Relaxed structures: CaGeN

Superlattices of CaGeN and SrGeN were built with (100) interfaces. Each has n planes of Ca and then n of Sr, and n was varied. Indices refer to the conventional cell of the ordered crystal (P4/nmm). Each stands free: its atoms and lattice relaxed, so the two kinds of layer share one in-plane lattice. The two pure crystals are given unstrained, in the same structure.

CaGeN (P4/nmm), relaxed in r2SCAN (our DFT code):
{"group": "P4/nmm", "origin": 2, "cell": {"a": 3.642, "c": 7.172}, "sites": [["Ca", "2c", 0.25, 0.25, 0.8449], ["Ge", "2c", 0.25, 0.25, 0.4311], ["N", "2c", 0.25, 0.25, 0.1756]]}

CaGeN (P4/nmm), relaxed in PBEsol (our DFT code):
{"group": "P4/nmm", "origin": 2, "cell": {"a": 3.613, "c": 7.149}, "sites": [["Ca", "2c", 0.25, 0.25, 0.8453], ["Ge", "2c", 0.25, 0.25, 0.4312], ["N", "2c", 0.25, 0.25, 0.174]]}

CaGeN (P4/nmm), relaxed in LDA (GPAW):
{"group": "P4/nmm", "origin": 2, "cell": {"a": 3.572, "c": 7.105}, "sites": [["Ca", "2c", 0.25, 0.25, 0.846], ["Ge", "2c", 0.25, 0.25, 0.4326], ["N", "2c", 0.25, 0.25, 0.1738]]}

CaGeN (P4/nmm), relaxed in vdW-DF3-opt1 (Quantum ESPRESSO):
{"group": "P4/nmm", "origin": 2, "cell": {"a": 3.619, "c": 7.158}, "sites": [["Ca", "2c", 0.25, 0.25, 0.8453], ["Ge", "2c", 0.25, 0.25, 0.4315], ["N", "2c", 0.25, 0.25, 0.1737]]}

CaGeN (P4/nmm), relaxed in HSE06 (our DFT code):
{"group": "P4/nmm", "origin": 2, "cell": {"a": 3.636, "c": 7.189}, "sites": [["Ca", "2c", 0.25, 0.25, 0.8458], ["Ge", "2c", 0.25, 0.25, 0.4307], ["N", "2c", 0.25, 0.25, 0.1763]]}

CaGeN (P4/nmm), relaxed in optB88-vdW (CP2K):
{"group": "P4/nmm", "origin": 2, "cell": {"a": 3.69, "c": 7.26}, "sites": [["Ca", "2c", 0.25, 0.25, 0.8474], ["Ge", "2c", 0.25, 0.25, 0.4307], ["N", "2c", 0.25, 0.25, 0.1735]]}

SrCaGe2N2 (P4mm), 1 + 1 superlattice, relaxed in PBEsol (our DFT code):
{"group": "P4mm", "cell": {"a": 3.729, "c": 7.28}, "sites": [["Ca", "1b", 0.5, 0.5, 0.8426], ["Ge", "1a", 0, 0, 0.5704], ["Ge", "1b", 0.5, 0.5, 0.4293], ["N", "1a", 0, 0, 0.8212], ["N", "1b", 0.5, 0.5, 0.176], ["Sr", "1a", 0, 0, 0.1605]]}

SrCaGe2N2 (P4mm), 1 + 1 superlattice, relaxed in LDA (GPAW):
{"group": "P4mm", "cell": {"a": 3.688, "c": 7.234}, "sites": [["Ca", "1b", 0.5, 0.5, 0.8435], ["Ge", "1a", 0, 0, 0.5688], ["Ge", "1b", 0.5, 0.5, 0.4308], ["N", "1a", 0, 0, 0.8213], ["N", "1b", 0.5, 0.5, 0.1759], ["Sr", "1a", 0, 0, 0.1597]]}

SrCaGe2N2 (P4mm), 1 + 1 superlattice, relaxed in vdW-DF3-opt1 (Quantum ESPRESSO):
{"group": "P4mm", "cell": {"a": 3.738, "c": 7.291}, "sites": [["Ca", "1b", 0.5, 0.5, 0.8427], ["Ge", "1a", 0, 0, 0.5701], ["Ge", "1b", 0.5, 0.5, 0.4297], ["N", "1a", 0, 0, 0.8214], ["N", "1b", 0.5, 0.5, 0.1756], ["Sr", "1a", 0, 0, 0.1606]]}

SrCaGe2N2 (P4mm), 1 + 1 superlattice, relaxed in HSE06 (our DFT code):
{"group": "P4mm", "cell": {"a": 3.754, "c": 7.319}, "sites": [["Ca", "1b", 0.5, 0.5, 0.8426], ["Ge", "1a", 0, 0, 0.5709], ["Ge", "1b", 0.5, 0.5, 0.4289], ["N", "1a", 0, 0, 0.819], ["N", "1b", 0.5, 0.5, 0.1787], ["Sr", "1a", 0, 0, 0.1599]]}

SrCaGe2N2 (P4mm), 1 + 1 superlattice, relaxed in optB88-vdW (CP2K):
{"group": "P4mm", "cell": {"a": 3.82, "c": 7.399}, "sites": [["Ca", "1b", 0.5, 0.5, 0.8451], ["Ge", "1a", 0, 0, 0.572], ["Ge", "1b", 0.5, 0.5, 0.4277], ["N", "1a", 0, 0, 0.8218], ["N", "1b", 0.5, 0.5, 0.1741], ["Sr", "1a", 0, 0, 0.1594]]}

SrCaGe2N2 (P21/m), 2 + 2 superlattice, relaxed in PBEsol (our DFT code):
{"group": "P2_1/m", "cell": {"a": 7.285, "b": 3.706, "c": 7.462, "beta": 90.16}, "sites": [["Ca", "2e", 0.1546, 0.25, 0.8786], ["Ge", "2e", 0.4286, 0.75, 0.6335], ["Ge", "2e", 0.4295, 0.75, 0.1187], ["N", "2e", 0.1764, 0.75, 0.113], ["N", "2e", 0.1781, 0.75, 0.6393], ["Sr", "2e", 0.1633, 0.25, 0.3733]]}

SrCaGe2N2 (P21/m), 2 + 2 superlattice, relaxed in vdW-DF3-opt1 (Quantum ESPRESSO):
{"group": "P2_1/m", "cell": {"a": 7.296, "b": 3.714, "c": 7.481, "beta": 90.2}, "sites": [["Ca", "2e", 0.1544, 0.25, 0.8787], ["Ge", "2e", 0.4288, 0.75, 0.634], ["Ge", "2e", 0.4299, 0.75, 0.1187], ["N", "2e", 0.1761, 0.75, 0.1128], ["N", "2e", 0.1778, 0.75, 0.6397], ["Sr", "2e", 0.1634, 0.25, 0.3734]]}

SrCaGe2N2 (P21/m), 2 + 2 superlattice, relaxed in HSE06 (our DFT code):
{"group": "P2_1/m", "cell": {"a": 7.321, "b": 3.729, "c": 7.525, "beta": 90.18}, "sites": [["Ca", "2e", 0.1544, 0.25, 0.8787], ["Ge", "2e", 0.428, 0.75, 0.634], ["Ge", "2e", 0.429, 0.75, 0.1184], ["N", "2e", 0.1788, 0.75, 0.1132], ["N", "2e", 0.1802, 0.75, 0.639], ["Sr", "2e", 0.1627, 0.25, 0.3732]]}

SrGeN (P4/nmm), relaxed in PBEsol (our DFT code):
{"group": "P4/nmm", "origin": 2, "cell": {"a": 3.828, "c": 7.404}, "sites": [["Ge", "2c", 0.25, 0.25, 0.4272], ["N", "2c", 0.25, 0.25, 0.1802], ["Sr", "2c", 0.25, 0.25, 0.8364]]}

SrGeN (P4/nmm), relaxed in LDA (GPAW):
{"group": "P4/nmm", "origin": 2, "cell": {"a": 3.786, "c": 7.358}, "sites": [["Ge", "2c", 0.25, 0.25, 0.429], ["N", "2c", 0.25, 0.25, 0.1803], ["Sr", "2c", 0.25, 0.25, 0.8374]]}

SrGeN (P4/nmm), relaxed in vdW-DF3-opt1 (Quantum ESPRESSO):
{"group": "P4/nmm", "origin": 2, "cell": {"a": 3.839, "c": 7.416}, "sites": [["Ge", "2c", 0.25, 0.25, 0.4276], ["N", "2c", 0.25, 0.25, 0.18], ["Sr", "2c", 0.25, 0.25, 0.8364]]}

SrGeN (P4/nmm), relaxed in HSE06 (our DFT code):
{"group": "P4/nmm", "origin": 2, "cell": {"a": 3.858, "c": 7.442}, "sites": [["Ge", "2c", 0.25, 0.25, 0.4266], ["N", "2c", 0.25, 0.25, 0.1825], ["Sr", "2c", 0.25, 0.25, 0.8369]]}
